Relaxed crystal structures

Ni2AuF6 (P21/c), relaxed in r2SCAN+U:
{"group": "P2_1/n", "cell": {"a": 4.794, "b": 4.777, "c": 9.811, "beta": 91.65}, "sites": [["Au", "2a", 0, 0, 0], ["Ni", "4e", -0.0031, 1.0297, 0.3321], ["F", "4e", 0.3357, 0.3011, 1.0071], ["F", "4e", 0.3163, 0.3114, 0.3228], ["F", "4e", 0.6807, 0.7802, 0.3028]]}

Ni5SnF12 (I41md), relaxed in r2SCAN+U:
{"group": "I4_1md", "cell": {"a": 6.809, "c": 19.096}, "sites": [["Sn", "4a", 0, 0, 1.0019], ["Ni", "4a", 0, 0, 0.1722], ["Ni", "4a", 0, 0, 0.3397], ["Ni", "4a", 0, 0, 0.4998], ["Ni", "4a", 0, 0, 0.661], ["Ni", "4a", 0, 0, 0.8282], ["F", "8b", 0, 0.326, 0.9945], ["F", "8b", 0, 0.2951, 0.1544], ["F", "8b", 0, 0.287, 0.3491], ["F", "8b", 0, 0.3068, 0.5041], ["F", "8b", 0, 0.3024, 0.6694], ["F", "8b", 0, 0.3052, 0.8304]]}

Ni2PdF6 (P42/mnm), relaxed in r2SCAN+U:
{"group": "P4_2/mnm", "cell": {"a": 4.788, "c": 9.483}, "sites": [["Pd", "2a", 0, 0, 0], ["Ni", "4e", 0, 0, 0.3327], ["F", "4f", 0.3166, 0.3166, 0], ["F", "8j", 0.296, 0.296, 0.3226]]}

Ni2PtF6 (P42/mnm), relaxed in r2SCAN+U:
{"group": "P4_2/mnm", "cell": {"a": 4.811, "c": 9.6}, "sites": [["Pt", "2a", 0, 0, 0], ["Ni", "4e", 0, 0, 0.3327], ["F", "4f", 0.3194, 0.3194, 0], ["F", "8j", 0.2948, 0.2948, 0.3192]]}

NiMnF4 (I41md), relaxed in r2SCAN+U:
{"group": "I4_1md", "cell": {"a": 6.747, "c": 6.383}, "sites": [["Mn", "4a", 0, 0, 0], ["Ni", "4a", 0, 0, 0.5008], ["F", "8b", 0, 0.3059, 0.9875], ["F", "8b", 0, 0.3013, 0.5109]]}

Ni2PdF6 (P42/mnm), relaxed in HSE06:
{"group": "P4_2/mnm", "cell": {"a": 4.804, "c": 9.514}, "sites": [["Pd", "2a", 0, 0, 0], ["Ni", "4e", 0, 0, 0.3328], ["F", "4f", 0.3168, 0.3168, 0], ["F", "8j", 0.2971, 0.2971, 0.3231]]}
